Relaxed structures from a DFT study of these cases:
- an O vacancy with added NH near the interface of amorphous HfO2 on amorphous In2O3
- an O vacancy near the interface of amorphous HfO2 on amorphous In2O3

They can include metastable forms and reference structures, such as a clean host or a free molecule. Learned potentials proposed many of the starting structures, and made any amorphous part.

A periodic cell (HHf40In52NO157, charge +2), relaxed in r2SCAN:
251
Lattice="11 0 0 0 11 0 0 0 26.2338" pbc="T T T"
O 10.904 9.518 0.015
Hf 7.72 8.182 0.234
O 5.841 9.522 0.241
Hf 5.461 5.577 0.275
O 9.523 7.215 0.317
O 10.94 4.609 0.447
O 1.071 0.873 0.534
In 9.823 0.246 0.626
O 3.792 6.556 0.556
O 7.728 0.891 0.73
In 1.728 5.767 0.762
O 2.699 3.739 0.978
O 2.807 9.746 1.098
In 0.758 2.912 1.337
In 5.719 0.405 1.363
In 4.318 8.37 1.47
O 3.777 1.34 1.568
O 6.436 7.315 1.675
O 8.658 9.409 1.676
O 9.902 2.019 1.845
In 10.694 8.424 1.934
In 7.93 2.905 2.008
O 5.527 4.706 2.054
O 1.499 7.416 2.169
In 2.127 0.21 2.428
O 6.087 2.099 2.601
In 4.168 3.15 2.663
O 1.022 4.912 2.877
O 8.19 4.741 3.088
O 0.182 10.288 3.092
O 1.374 2.036 3.249
O 5.599 10.223 3.19
In 7.44 9.203 3.315
In 6.423 6.003 3.438
O 4.223 7.564 3.457
In 10.111 5.411 3.56
O 9.938 7.518 3.727
In 10.295 1.475 3.863
In 2.329 6.557 3.869
O 8.252 2.003 4.045
O 3.486 4.584 4.17
O 2.692 10.605 4.448
In 6.328 1 4.507
O 7.081 7.628 4.525
O 4.337 2.063 4.604
In 1.551 3.697 4.616
O 10.411 3.503 4.678
In 4.231 9.107 4.896
O 7.846 10.445 4.937
In 0.807 9.711 5.075
In 8.269 3.655 5.396
O 6.373 5.067 5.402
O 2.215 8.146 5.413
O 1.271 5.667 5.593
In 8.9 7.586 5.63
O 10.676 0.545 5.67
O 9.207 5.558 5.666
In 4.763 3.771 5.792
In 3.181 0.961 6.045
O 5.101 10.748 6.138
O 6.68 2.446 6.154
O 1.809 2.656 6.404
O 10.333 8.953 6.47
In 8.947 10.649 6.632
O 4.6 7.949 6.697
In 10.733 4.998 6.984
In 6.014 6.359 7.127
In 2.606 6.801 7.084
O 7.559 7.923 7.21
O 4.157 5.237 7.266
O 4.186 2.371 7.445
O 9.619 3.152 7.364
O 1.862 10.948 7.435
In 0.305 1.651 7.481
In 5.989 1.375 7.766
In 5.763 9.342 7.869
O 1.546 5.116 8.144
O 7.395 10.795 8.107
O 10.067 6.523 8.33
O 10.083 0.16 8.36
In 2.962 3.687 8.509
In 0.236 9.275 8.471
O 7.265 5.194 8.592
O 1.711 7.764 8.806
O 4.718 10.962 8.938
In 8.226 7.186 9.118
O 5.949 7.678 9.166
O 1.512 2.222 9.304
In 8.649 3.458 9.266
In 2.674 0.423 9.399
O 6.614 2.428 9.503
In 0.574 5.973 9.762
O 9.502 8.896 9.753
O 10.424 4.252 9.925
In 8.643 10.828 10.035
O 4.035 4.164 10.212
In 6.025 4.526 10.174
O 1.245 10.15 10.165
O 9.287 1.788 10.621
In 5.583 0.9 10.727
O 6.631 10.052 10.908
In 2.021 8.468 11.028
In 0.361 2.843 11.089
O 3.601 0.997 11.243
In 5.727 7.982 11.222
O 7.836 4.291 11.257
O 7.867 7.29 11.264
O 0.357 7.197 11.427
O 3.664 7.44 11.416
O 1.64 4.833 11.511
O 5.729 5.868 11.81
In 9.602 8.274 11.881
In 3.647 5.375 12.005
O 8.925 10.267 12.236
In 8.297 2.631 12.38
H 1.215 10.409 12.396
O 6.607 1.379 12.454
O 1.108 1.749 12.746
O 10.237 3.701 12.848
In 7.669 5.784 12.839
In 3.158 2.142 12.91
N 1.463 9.563 12.926
In 0.237 5.535 12.993
O 4.461 3.669 13.13
In 6.929 10.41 13.099
O 5.54 8.836 13.236
O 0.155 9.068 13.39
O 9.499 6.77 13.472
O 9.247 1.664 13.987
In 9.97 10.761 13.979
O 7.283 3.711 14.185
O 3.986 6.025 14.2
O 1.546 4.073 14.287
O 3.7 0.975 14.531
Hf 0.208 2.642 14.536
O 6.548 6.278 14.617
In 2.304 10.41 14.728
Hf 5.374 4.343 14.817
O 0.837 6.489 14.776
O 8.863 9.16 14.826
Hf 4.866 7.889 14.898
O 6.97 0.293 15.089
O 0.523 0.529 15.132
Hf 10.537 7.932 15.341
Hf 7.979 2.245 15.587
Hf 2.451 5.499 15.56
O 9.731 3.583 15.665
O 1.313 8.841 15.719
O 4.034 9.671 15.724
O 3.635 3.852 15.942
O 6.388 8.445 15.997
Hf 4.982 0.608 16.131
O 5.94 2.568 16.165
O 9.313 6.438 16.326
O 3.443 7.178 16.387
O 9.179 0.788 16.487
O 0.97 2.407 16.569
Hf 7.303 6.781 16.583
Hf 8.094 10.033 16.579
O 5.809 5.313 16.737
O 10.143 9.406 17.001
Hf 9.458 4.62 17.334
Hf 0.155 0.721 17.389
O 1.769 5.027 17.394
Hf 2.297 8.46 17.438
O 8.065 3.143 17.491
O 6.247 10.676 17.462
O 3.697 1.09 17.553
Hf 2.611 3.086 17.646
O 7.965 8.305 17.85
O 1.597 10.373 17.88
Hf 6.293 3.935 18.047
O 0.671 7.434 18.068
O 7.738 5.54 18.301
O 4.461 3.342 18.554
O 10.672 4.386 18.81
O 8.467 10.4 18.796
O 1.558 1.641 18.933
Hf 9.99 8.59 18.903
O 10.134 1.521 19.005
O 3.271 9.026 19.179
Hf 6.573 9.664 19.162
Hf 2.981 0.125 19.382
Hf 1.248 5.787 19.388
O 5.881 7.81 19.39
O 3.163 6.296 19.545
O 2.189 3.865 19.632
O 5.01 10.732 19.916
O 9.091 7.159 19.95
Hf 0.3 2.876 20.138
O 6.149 4.46 20.091
Hf 7.175 6.385 20.274
O 10.507 9.914 20.289
Hf 8.974 0.587 20.42
Hf 4.135 3.618 20.532
O 7.236 1.786 20.586
O 0.522 7.453 20.592
Hf 4.056 7.645 20.553
O 3.686 1.669 20.808
O 7.224 10.211 21.059
O 0.343 4.901 21.169
O 1.969 10.701 21.194
O 9.635 2.45 21.322
O 8.474 5.101 21.312
Hf 5.677 0.755 21.576
O 5.504 6.648 21.558
Hf 7.485 3.464 21.843
Hf 0.887 9.075 21.775
O 3.253 4.713 21.949
Hf 9.935 6.511 21.862
O 1.135 2.441 21.988
O 7.831 7.564 22.013
O 2.8 8.016 22.076
O 5.414 2.823 22.158
O 9.338 0.112 22.375
O 10.037 8.506 22.655
O 4.282 10.881 22.716
Hf 2.525 1.044 22.809
Hf 8.078 9.544 22.892
Hf 1.365 4.429 23.012
O 6.5 4.77 23.198
O 0.661 6.437 23.198
Hf 10.273 1.751 23.281
Hf 6.557 6.785 23.439
O 6.804 0.313 23.486
O 8.27 2.767 23.507
Hf 4.471 4.4 23.608
O 6.193 8.817 23.648
O 0.853 0.542 23.792
O 3.026 2.816 23.79
O 9.202 6.274 23.918
O 1.176 8.989 23.858
O 10.81 3.623 24.008
O 4.64 6.417 24.089
Hf 2.643 7.282 24.076
O 2.556 5.213 24.45
Hf 5.05 10.289 24.547
Hf 10.479 7.863 24.726
O 3.171 0.449 24.847
O 8.598 9.019 24.811
O 3.534 8.922 24.924
O 9.386 1.089 25.002
Hf 7.459 1.762 25.093
In 9.419 4.697 25.287
O 5.503 1.153 25.544
O 4.982 3.907 25.516
O 6.926 6.558 25.48
Hf 1.8 10.129 25.542
O 1.257 7.294 25.632
In 3.555 2.276 25.859
O 7.88 3.561 26.155

A periodic cell (HHf40In52NO157, charge +2), relaxed in r2SCAN:
251
Lattice="11 0 0 0 11 0 0 0 26.2338" pbc="T T T"
Hf 7.723 8.112 0.214
Hf 5.731 5.388 0.326
O 9.544 7.156 0.267
O 5.808 9.417 0.31
O 10.966 4.585 0.425
In 1.851 5.642 0.477
O 3.991 6.326 0.488
O 1.032 0.851 0.569
In 9.801 0.231 0.65
O 7.702 0.904 0.751
O 2.705 3.653 0.993
O 2.729 9.701 1.09
In 4.157 8.23 1.236
In 5.71 0.307 1.411
In 0.736 2.901 1.388
O 3.775 1.264 1.603
O 6.655 7.03 1.593
O 8.674 9.384 1.632
In 10.793 8.31 1.834
O 9.882 1.998 1.919
In 7.894 2.861 2.037
O 1.613 7.224 1.989
O 5.63 4.545 2.128
In 2.106 0.164 2.439
O 6.101 1.975 2.665
In 4.211 3.053 2.687
O 0.991 4.75 2.899
O 0.234 10.146 3.049
O 8.206 4.67 3.184
O 1.342 1.957 3.295
O 4.344 7.459 3.283
In 7.542 9.246 3.312
O 5.658 10.198 3.308
In 6.341 6.031 3.446
In 10.138 5.368 3.557
In 2.41 6.413 3.704
O 10.048 7.474 3.675
In 10.287 1.48 3.956
O 8.255 1.983 4.105
O 3.527 4.521 4.145
O 7.137 7.644 4.462
O 2.737 10.563 4.487
In 6.369 0.961 4.602
In 1.606 3.607 4.619
O 4.37 2.019 4.66
In 4.295 9.035 4.745
O 10.435 3.472 4.881
In 0.836 9.579 4.999
O 7.935 10.42 4.989
O 2.3 8.036 5.167
In 8.177 3.738 5.298
O 6.352 5.091 5.403
O 1.333 5.606 5.522
In 8.932 7.592 5.566
O 10.77 0.481 5.698
O 9.22 5.572 5.66
In 4.795 3.721 5.828
In 3.257 0.877 6.107
O 6.721 2.471 6.228
O 5.184 10.749 6.214
O 1.913 2.587 6.411
O 10.399 8.88 6.45
O 4.647 7.933 6.57
In 9.054 10.572 6.678
In 10.802 4.887 6.838
In 2.662 6.726 6.88
O 4.168 5.209 7.239
In 6.019 6.36 7.167
O 7.604 7.953 7.162
In 0.408 1.663 7.517
O 4.247 2.319 7.499
O 1.958 10.889 7.561
O 9.863 3.163 7.657
In 5.791 9.377 7.776
In 6.092 1.439 7.917
O 1.528 4.985 8.116
O 7.514 10.821 8.209
O 10.259 0.138 8.359
O 1.613 7.675 8.386
In 3.006 3.647 8.529
O 9.852 6.044 8.476
In 0.472 9.355 8.498
O 7.218 5.208 8.621
In 8.213 7.286 9.089
O 5.954 7.762 9.083
O 4.793 10.93 9.107
O 1.623 2.126 9.396
In 9.061 4.04 9.405
In 2.752 0.314 9.519
In 0.678 6.178 9.567
O 9.665 8.854 9.623
O 6.518 2.306 9.736
In 8.901 0.01 9.951
O 4.073 4.173 10.185
In 6.08 4.377 10.189
O 1.477 9.931 10.36
O 10.735 4.567 10.543
O 9.471 1.99 10.584
In 5.64 0.757 10.921
O 3.483 7.257 11.064
In 5.504 7.953 11.121
In 0.476 2.727 11.168
O 7.919 7.382 11.185
O 7.925 4.343 11.264
O 0.54 7.07 11.416
O 6.417 9.822 11.375
O 3.585 0.968 11.559
O 5.763 5.922 11.713
In 9.735 8.276 11.751
In 2.014 8.522 11.82
O 9.106 10.348 11.927
O 1.943 4.224 11.997
In 3.72 5.355 11.983
H 3.457 0.216 12.164
O 6.856 1.276 12.44
In 8.38 2.663 12.426
In 7.686 5.908 12.726
In 0.216 5.402 12.814
O 0.961 1.476 12.851
O 10.25 3.595 13.012
O 4.589 3.662 13.121
O 0.226 8.996 13.235
O 4.675 9.068 13.18
In 7.291 10.395 13.23
In 2.883 2.544 13.281
O 9.53 6.783 13.342
N 3.214 9.009 13.483
In 10.433 10.899 13.461
O 9.206 1.498 14.04
O 7.251 3.523 14.203
O 3.938 6.043 14.214
O 1.546 3.816 14.489
O 6.654 6.079 14.517
O 8.791 9.407 14.532
O 3.642 1.056 14.596
O 0.787 6.374 14.642
Hf 0.047 2.562 14.708
Hf 5.424 4.323 14.819
In 2.268 10.443 14.781
Hf 4.455 7.992 14.957
O 6.848 0.343 15.116
Hf 10.482 7.952 15.063
O 0.487 0.482 15.236
Hf 7.904 2.199 15.641
Hf 2.386 5.458 15.559
O 6.303 8.465 15.613
O 9.625 3.569 15.721
O 1.229 8.789 15.656
O 3.612 3.852 15.958
O 3.837 9.722 16.135
Hf 4.894 0.631 16.196
O 9.209 6.468 16.204
O 5.883 2.594 16.259
Hf 7.196 6.825 16.418
Hf 8.052 10.033 16.439
O 3.3 7.13 16.453
O 9.104 0.787 16.6
O 0.829 2.421 16.701
O 5.721 5.392 16.695
O 9.973 9.215 16.812
Hf 9.364 4.703 17.333
O 1.69 5.019 17.39
Hf 2.204 8.537 17.414
O 6.245 10.709 17.448
Hf 0.042 0.755 17.463
O 7.995 3.204 17.529
O 3.607 1.149 17.62
Hf 2.545 3.096 17.679
O 7.741 8.357 17.712
O 1.431 10.378 17.926
Hf 6.212 3.999 18.012
O 0.63 7.455 18.112
O 7.649 5.622 18.236
O 4.386 3.413 18.566
O 10.578 4.444 18.827
Hf 9.91 8.607 18.802
O 8.495 10.335 18.801
O 1.472 1.645 19.008
O 10.032 1.574 19.066
Hf 6.559 9.677 19.112
O 3.149 9.041 19.2
Hf 2.902 0.144 19.399
Hf 1.194 5.804 19.377
O 5.817 7.85 19.368
O 2.114 3.873 19.649
O 3.132 6.25 19.565
O 9.031 7.208 19.885
O 4.958 10.731 19.893
O 6.122 4.465 20.075
Hf 0.215 2.915 20.163
Hf 7.129 6.4 20.209
O 10.502 9.89 20.233
Hf 8.921 0.576 20.443
Hf 4.084 3.66 20.537
Hf 4.01 7.658 20.494
O 7.199 1.788 20.607
O 0.487 7.398 20.627
O 3.656 1.689 20.801
O 7.183 10.234 21.051
O 0.276 4.888 21.202
O 1.92 10.739 21.227
O 8.423 5.124 21.27
O 9.563 2.47 21.377
Hf 5.613 0.771 21.53
O 5.464 6.636 21.479
Hf 0.837 9.078 21.711
Hf 7.45 3.482 21.842
Hf 9.896 6.512 21.833
O 1.073 2.445 22.014
O 3.182 4.707 21.987
O 7.789 7.575 21.991
O 2.775 8.066 22.025
O 5.368 2.845 22.15
O 9.329 0.1 22.385
O 10.009 8.502 22.622
O 4.26 10.906 22.734
Hf 2.468 1.051 22.826
Hf 8.049 9.536 22.885
Hf 1.316 4.423 23.025
O 6.449 4.786 23.19
O 0.675 6.454 23.187
Hf 10.225 1.769 23.308
Hf 6.441 6.811 23.352
O 6.789 0.328 23.534
O 8.207 2.804 23.55
Hf 4.436 4.389 23.619
O 6.152 8.841 23.63
O 2.987 2.812 23.815
O 1.154 9.033 23.801
O 0.813 0.585 23.859
O 9.256 6.252 23.888
O 4.523 6.438 23.906
O 10.766 3.63 24.031
Hf 2.61 7.305 23.977
O 2.492 5.213 24.524
Hf 5.021 10.293 24.536
Hf 10.475 7.853 24.669
O 8.589 8.989 24.784
O 3.143 0.424 24.857
O 9.337 1.127 25.044
O 3.517 8.888 24.951
Hf 7.404 1.758 25.096
In 9.394 4.723 25.315
O 6.902 6.564 25.358
O 5.006 3.83 25.491
Hf 1.743 10.117 25.516
O 5.475 1.084 25.606
O 1.279 7.358 25.594
In 3.547 2.229 25.873
O 7.763 3.677 26.223
O 10.867 9.502 26.226

A periodic cell (HHf40In52NO157, charge +2), relaxed in r2SCAN:
251
Lattice="11 0 0 0 11 0 0 0 26.2338" pbc="T T T"
O 10.903 9.495 0.005
Hf 5.459 5.556 0.242
Hf 7.716 8.145 0.23
O 9.527 7.196 0.332
O 5.84 9.502 0.251
O 10.916 4.576 0.421
O 1.058 0.86 0.532
O 3.773 6.514 0.523
In 9.824 0.218 0.655
O 7.724 0.862 0.747
In 1.719 5.713 0.732
O 2.678 3.704 0.977
O 2.786 9.733 1.105
In 0.73 2.89 1.331
In 5.704 0.384 1.367
In 4.285 8.335 1.411
O 3.766 1.32 1.57
O 6.391 7.269 1.618
O 8.647 9.375 1.676
O 9.88 2.005 1.875
In 10.7 8.381 1.903
In 7.904 2.89 1.997
O 5.515 4.681 2.032
O 1.51 7.369 2.128
In 2.105 0.205 2.427
O 6.072 2.075 2.614
In 4.165 3.134 2.654
O 0.976 4.867 2.865
O 0.156 10.266 3.036
O 8.149 4.727 3.119
O 5.565 10.227 3.22
O 1.337 2.022 3.253
In 7.434 9.26 3.317
In 6.32 6.046 3.416
O 4.238 7.529 3.42
In 10.086 5.409 3.555
In 2.321 6.53 3.832
O 10.029 7.519 3.76
In 10.269 1.512 3.908
O 8.224 2.02 4.063
O 3.47 4.583 4.145
In 6.288 1.018 4.545
O 7.131 7.632 4.458
O 2.637 10.617 4.47
O 4.301 2.07 4.62
In 1.554 3.671 4.6
O 10.4 3.523 4.77
In 4.184 9.121 4.828
In 0.735 9.652 4.994
O 7.815 10.477 4.952
In 8.148 3.736 5.301
O 2.175 8.132 5.332
O 6.291 5.123 5.384
O 1.285 5.647 5.569
O 9.152 5.562 5.646
In 8.9 7.591 5.62
O 10.691 0.532 5.675
In 4.713 3.79 5.804
In 3.155 0.946 6.093
O 5.046 10.767 6.146
O 6.643 2.501 6.172
O 1.798 2.633 6.4
O 10.314 8.964 6.467
O 4.552 7.985 6.607
In 8.949 10.662 6.634
In 10.724 4.923 6.886
In 2.561 6.809 7.036
In 5.941 6.428 7.118
O 7.512 7.944 7.174
O 4.123 5.266 7.29
In 0.308 1.662 7.521
O 4.171 2.409 7.456
O 9.678 3.153 7.517
O 1.872 10.975 7.582
In 5.675 9.449 7.807
In 5.997 1.489 7.857
O 1.495 5.051 8.123
O 7.372 10.862 8.067
O 10.059 6.439 8.223
O 10.084 0.176 8.367
In 2.938 3.689 8.54
In 0.332 9.346 8.467
O 7.229 5.247 8.608
O 1.688 7.754 8.727
O 4.725 0.086 9.029
In 8.283 7.194 8.988
O 5.746 7.795 9.07
In 8.652 3.567 9.346
O 1.473 2.25 9.375
In 2.686 0.467 9.563
O 6.627 2.521 9.586
O 9.524 8.888 9.641
In 0.573 6.037 9.675
In 8.648 10.887 9.971
O 10.29 4.459 10.239
In 5.967 4.625 10.169
O 4.013 4.085 10.255
O 1.191 10.214 10.268
O 9.259 1.891 10.664
In 5.6 0.998 10.873
O 6.705 10.169 10.88
In 0.293 2.83 11.114
O 7.818 7.292 11.055
In 5.769 8.226 11.077
O 3.604 1.105 11.396
O 0.315 7.194 11.39
O 7.603 4.401 11.501
O 1.609 4.862 11.497
O 5.405 6.145 11.582
In 1.655 8.758 11.564
In 9.526 8.268 11.756
O 3.668 8.659 11.91
O 9.091 10.288 12.026
In 3.585 5.2 12.084
In 8.28 2.715 12.515
O 6.724 1.294 12.563
O 0.949 1.542 12.748
In 7.365 6.107 12.782
O 10.254 3.645 12.942
In 0.074 5.527 12.866
In 3.044 2.163 13.129
H 4.207 10.121 13.12
O 4.528 3.644 13.214
O 6.22 8.472 13.155
In 7.244 10.331 13.185
O 0.491 9.109 13.284
N 3.702 9.244 13.261
O 9.375 6.855 13.367
In 10.397 10.867 13.523
O 3.562 6.305 13.908
O 9.289 1.54 14.033
O 1.739 3.799 14.161
O 7.338 3.486 14.368
O 3.692 0.836 14.581
Hf 0.213 2.579 14.593
O 6.26 6.052 14.571
O 9 9.375 14.607
Hf 4.777 7.885 14.704
In 2.245 10.203 14.675
O 0.631 6.212 14.771
Hf 5.49 4.076 14.955
O 6.98 0.222 15.147
O 0.607 0.458 15.169
Hf 10.455 7.901 15.171
Hf 2.423 5.448 15.458
Hf 8.044 2.05 15.689
O 9.782 3.482 15.724
O 1.308 8.618 15.675
O 6.451 8.378 15.771
O 3.649 3.831 15.929
O 3.955 9.558 15.919
Hf 4.971 0.466 16.194
O 9.134 6.367 16.189
O 5.966 2.417 16.304
O 3.55 7.019 16.319
Hf 8.138 9.891 16.499
O 9.256 0.638 16.597
O 1.029 2.397 16.576
Hf 7.182 6.72 16.589
O 5.858 5.13 16.788
O 10.025 8.992 16.892
Hf 9.442 4.612 17.311
Hf 0.233 0.734 17.401
O 1.813 5.003 17.355
Hf 2.424 8.395 17.355
O 8.141 3.063 17.547
O 6.307 10.577 17.47
O 3.709 1.021 17.596
Hf 2.652 3.082 17.655
O 7.792 8.216 17.835
O 1.544 10.268 17.856
Hf 6.37 3.81 18.14
O 0.801 7.392 18.109
O 7.744 5.478 18.341
O 4.49 3.291 18.573
O 10.69 4.375 18.774
O 8.579 10.235 18.798
O 1.581 1.592 18.934
Hf 10.09 8.511 18.915
O 10.162 1.481 19.024
Hf 6.639 9.57 19.148
O 3.267 8.952 19.168
Hf 2.992 0.051 19.379
Hf 1.288 5.754 19.361
O 5.865 7.75 19.43
O 2.201 3.819 19.622
O 3.216 6.203 19.586
O 9.113 7.132 19.93
O 5.026 10.643 19.909
Hf 0.301 2.853 20.131
O 6.168 4.402 20.145
Hf 7.188 6.34 20.276
O 10.579 9.869 20.296
Hf 9.008 0.515 20.404
Hf 4.145 3.57 20.542
O 7.255 1.739 20.55
O 0.53 7.408 20.596
Hf 4.07 7.592 20.568
O 3.71 1.609 20.796
O 7.258 10.176 21.046
O 0.355 4.86 21.16
O 2.006 10.646 21.209
O 9.639 2.409 21.326
O 8.491 5.061 21.317
Hf 5.691 0.697 21.541
O 5.515 6.586 21.584
Hf 7.507 3.41 21.837
Hf 0.911 9.028 21.783
Hf 9.956 6.468 21.856
O 1.148 2.394 21.974
O 3.263 4.661 21.96
O 7.845 7.529 21.998
O 2.816 7.963 22.101
O 5.432 2.762 22.157
O 9.36 0.065 22.366
O 10.051 8.465 22.657
O 4.307 10.846 22.716
Hf 2.544 1.003 22.8
Hf 8.089 9.502 22.888
Hf 1.378 4.389 23.004
O 6.522 4.713 23.208
O 0.666 6.392 23.197
Hf 10.285 1.703 23.279
Hf 6.587 6.732 23.434
O 6.828 0.262 23.489
O 8.288 2.726 23.518
Hf 4.492 4.351 23.608
O 6.202 8.766 23.653
O 0.872 0.5 23.793
O 3.034 2.776 23.788
O 9.204 6.236 23.91
O 1.188 8.948 23.868
O 10.825 3.574 23.997
O 4.673 6.359 24.128
Hf 2.66 7.241 24.096
O 2.563 5.173 24.45
Hf 5.064 10.253 24.541
Hf 10.482 7.825 24.722
O 3.183 0.411 24.844
O 8.6 8.973 24.807
O 9.398 1.04 25.011
O 3.544 8.883 24.95
Hf 7.469 1.706 25.09
In 9.405 4.633 25.247
O 5.509 1.113 25.543
O 4.979 3.859 25.52
O 6.962 6.505 25.472
Hf 1.794 10.109 25.531
O 1.249 7.251 25.626
In 3.546 2.244 25.854
O 7.875 3.515 26.15

A periodic cell (HHf40In52NO157, charge +2), relaxed in r2SCAN:
251
Lattice="11 0 0 0 11 0 0 0 26.2338" pbc="T T T"
Hf 7.747 8.118 0.216
Hf 5.655 5.442 0.334
O 9.557 7.141 0.256
O 5.85 9.441 0.269
O 0.019 4.571 0.397
In 1.85 5.677 0.52
O 3.951 6.403 0.492
In 9.854 0.232 0.638
O 1.077 0.828 0.569
O 7.746 0.879 0.747
O 2.742 3.667 0.991
O 2.79 9.672 1.107
In 4.289 8.261 1.347
In 5.747 0.32 1.397
In 0.779 2.911 1.415
O 3.802 1.257 1.592
O 6.576 7.111 1.613
O 8.686 9.341 1.66
O 9.924 1.989 1.898
In 10.763 8.308 1.875
In 7.938 2.841 2.044
O 1.556 7.219 2.036
O 5.608 4.575 2.115
In 2.137 0.148 2.449
O 6.112 1.994 2.651
In 4.207 3.049 2.703
O 1.006 4.735 2.905
O 0.224 10.169 3.053
O 8.238 4.657 3.151
O 1.386 1.947 3.297
O 4.301 7.469 3.341
In 7.537 9.194 3.345
O 5.657 10.163 3.261
In 6.455 5.959 3.454
In 10.161 5.348 3.617
O 10.061 7.468 3.738
In 2.385 6.411 3.751
In 10.315 1.43 3.929
O 8.271 1.935 4.083
O 3.51 4.501 4.167
O 7.182 7.578 4.49
O 2.702 10.55 4.516
In 6.354 0.938 4.581
O 4.357 1.985 4.663
In 1.587 3.595 4.662
O 10.435 3.419 4.817
In 4.252 9.034 4.789
In 0.799 9.556 5.012
O 7.893 10.396 5.003
O 2.252 8.021 5.225
In 8.253 3.624 5.384
O 6.38 5.026 5.413
O 1.284 5.581 5.557
O 10.757 0.457 5.703
O 9.213 5.505 5.665
In 8.962 7.534 5.657
In 4.792 3.703 5.822
In 3.223 0.852 6.157
O 6.719 2.402 6.216
O 5.135 10.71 6.198
O 1.877 2.556 6.449
O 10.391 8.884 6.485
O 4.612 7.916 6.577
In 9.032 10.554 6.68
In 10.752 4.922 6.963
In 2.608 6.725 6.954
In 5.994 6.344 7.121
O 4.154 5.196 7.24
O 7.56 7.909 7.183
In 0.364 1.611 7.533
O 4.239 2.337 7.487
O 9.705 3.107 7.509
O 1.926 10.889 7.673
In 5.73 9.34 7.807
In 6.037 1.375 7.881
O 1.524 5.001 8.144
O 7.453 10.774 8.172
O 10.044 6.441 8.275
O 10.196 0.105 8.393
In 2.965 3.619 8.519
O 7.248 5.166 8.613
O 1.718 7.692 8.571
In 0.413 9.279 8.594
In 8.244 7.17 9.06
O 5.859 7.66 9.05
O 4.751 10.949 9.059
In 8.713 3.586 9.339
O 1.532 2.164 9.391
O 6.634 2.381 9.623
In 2.667 0.311 9.668
In 0.665 6.107 9.673
O 9.527 8.879 9.663
In 8.748 10.907 9.947
O 3.991 4.204 10.203
In 5.984 4.456 10.168
O 10.383 4.487 10.164
O 1.317 9.965 10.537
O 9.37 1.876 10.618
In 5.587 0.822 10.875
In 0.38 2.917 11.058
In 5.571 7.983 11.071
O 7.798 7.316 11.161
O 6.436 9.889 11.208
O 7.764 4.29 11.313
O 3.606 1.024 11.438
O 0.355 7.181 11.418
O 1.658 4.779 11.553
O 3.536 7.582 11.567
O 5.647 5.944 11.699
In 9.541 8.286 11.756
In 3.607 5.44 11.999
O 8.978 10.367 11.993
In 1.81 8.599 12.074
In 8.298 2.637 12.421
O 6.731 1.283 12.497
O 0.977 1.6 12.69
In 0.104 5.522 12.834
In 7.555 5.846 12.758
O 10.232 3.655 12.893
In 3.058 2.275 13.039
H 4.616 9.815 13.042
O 4.496 3.713 13.093
In 10.544 0.052 13.178
In 7.18 10.357 13.247
O 10.905 9.021 13.275
O 9.381 6.759 13.361
O 5.235 9.251 13.524
O 9.257 1.553 13.988
O 7.245 3.651 14.219
O 1.664 3.833 14.195
O 3.88 5.996 14.226
N 2.452 8.71 14.181
O 6.478 6.246 14.518
O 3.818 1.051 14.579
Hf 0.122 2.646 14.582
O 0.65 6.327 14.704
O 8.485 9.152 14.659
Hf 5.345 4.347 14.825
Hf 4.435 7.913 14.966
Hf 10.326 7.953 15.016
In 2.33 10.684 15.017
O 0.477 0.546 15.07
O 6.935 0.39 15.16
O 1.386 8.698 15.333
Hf 2.316 5.426 15.505
Hf 7.961 2.254 15.596
O 9.723 3.616 15.67
O 3.589 3.855 15.951
O 6.021 8.39 16.037
Hf 5.011 0.639 16.244
O 9.184 6.481 16.189
O 3.813 9.771 16.247
O 5.923 2.606 16.26
O 3.252 7.102 16.433
Hf 7.155 6.853 16.462
Hf 8.136 10.093 16.461
O 9.181 0.843 16.56
O 0.953 2.43 16.574
O 5.737 5.351 16.699
O 10.113 9.243 16.71
Hf 9.413 4.742 17.295
Hf 0.085 0.844 17.418
O 1.681 5.015 17.364
Hf 2.288 8.572 17.407
O 8.067 3.23 17.471
O 6.341 10.76 17.495
O 3.688 1.187 17.633
Hf 2.6 3.122 17.677
O 7.898 8.383 17.721
O 1.497 10.437 17.696
Hf 6.277 3.992 18.015
O 0.682 7.5 18.07
O 7.675 5.63 18.238
O 4.431 3.464 18.55
O 10.608 4.467 18.808
Hf 9.953 8.609 18.761
O 8.583 10.366 18.764
O 10.082 1.609 19.035
O 1.509 1.655 18.959
Hf 6.64 9.653 19.109
O 3.121 9.054 19.181
O 5.873 7.831 19.323
Hf 2.961 0.168 19.385
Hf 1.236 5.825 19.357
O 3.169 6.291 19.544
O 2.159 3.892 19.635
O 9.075 7.231 19.878
O 4.992 10.645 19.911
O 6.172 4.457 20.084
Hf 0.258 2.943 20.156
Hf 7.176 6.398 20.224
O 10.581 9.892 20.181
Hf 8.98 0.588 20.419
Hf 4.141 3.654 20.531
Hf 4.067 7.681 20.486
O 7.242 1.777 20.578
O 0.534 7.401 20.609
O 3.728 1.677 20.732
O 7.261 10.22 21.015
O 0.324 4.898 21.183
O 1.965 10.753 21.2
O 8.477 5.118 21.257
O 9.609 2.473 21.354
Hf 5.668 0.747 21.531
O 5.503 6.665 21.476
Hf 0.886 9.083 21.697
Hf 7.49 3.474 21.823
Hf 9.939 6.517 21.827
O 1.129 2.453 21.988
O 3.233 4.701 21.971
O 7.832 7.565 21.988
O 2.819 8.067 22.011
O 5.408 2.823 22.136
O 9.379 0.097 22.353
O 10.05 8.51 22.606
O 4.283 10.923 22.723
Hf 2.494 1.049 22.835
Hf 8.088 9.54 22.875
Hf 1.356 4.429 23.02
O 6.484 4.784 23.154
O 0.703 6.455 23.179
Hf 10.255 1.769 23.299
Hf 6.499 6.803 23.373
O 6.817 0.316 23.478
O 8.236 2.777 23.52
Hf 4.474 4.386 23.615
O 6.185 8.835 23.604
O 0.841 0.591 23.842
O 3.025 2.811 23.809
O 1.191 9.037 23.793
O 9.275 6.261 23.88
O 4.579 6.431 23.923
O 10.79 3.638 23.999
Hf 2.653 7.307 23.98
O 2.532 5.219 24.504
Hf 5.055 10.29 24.526
Hf 10.508 7.862 24.666
O 8.608 8.983 24.778
O 3.169 0.418 24.864
O 3.556 8.898 24.913
O 9.371 1.098 25.018
Hf 7.452 1.767 25.104
In 9.434 4.737 25.32
O 6.926 6.544 25.387
O 5.032 3.853 25.494
Hf 1.797 10.085 25.547
O 5.519 1.097 25.577
O 1.314 7.37 25.585
In 3.575 2.23 25.877
O 7.852 3.61 26.197
O 10.894 9.486 26.229
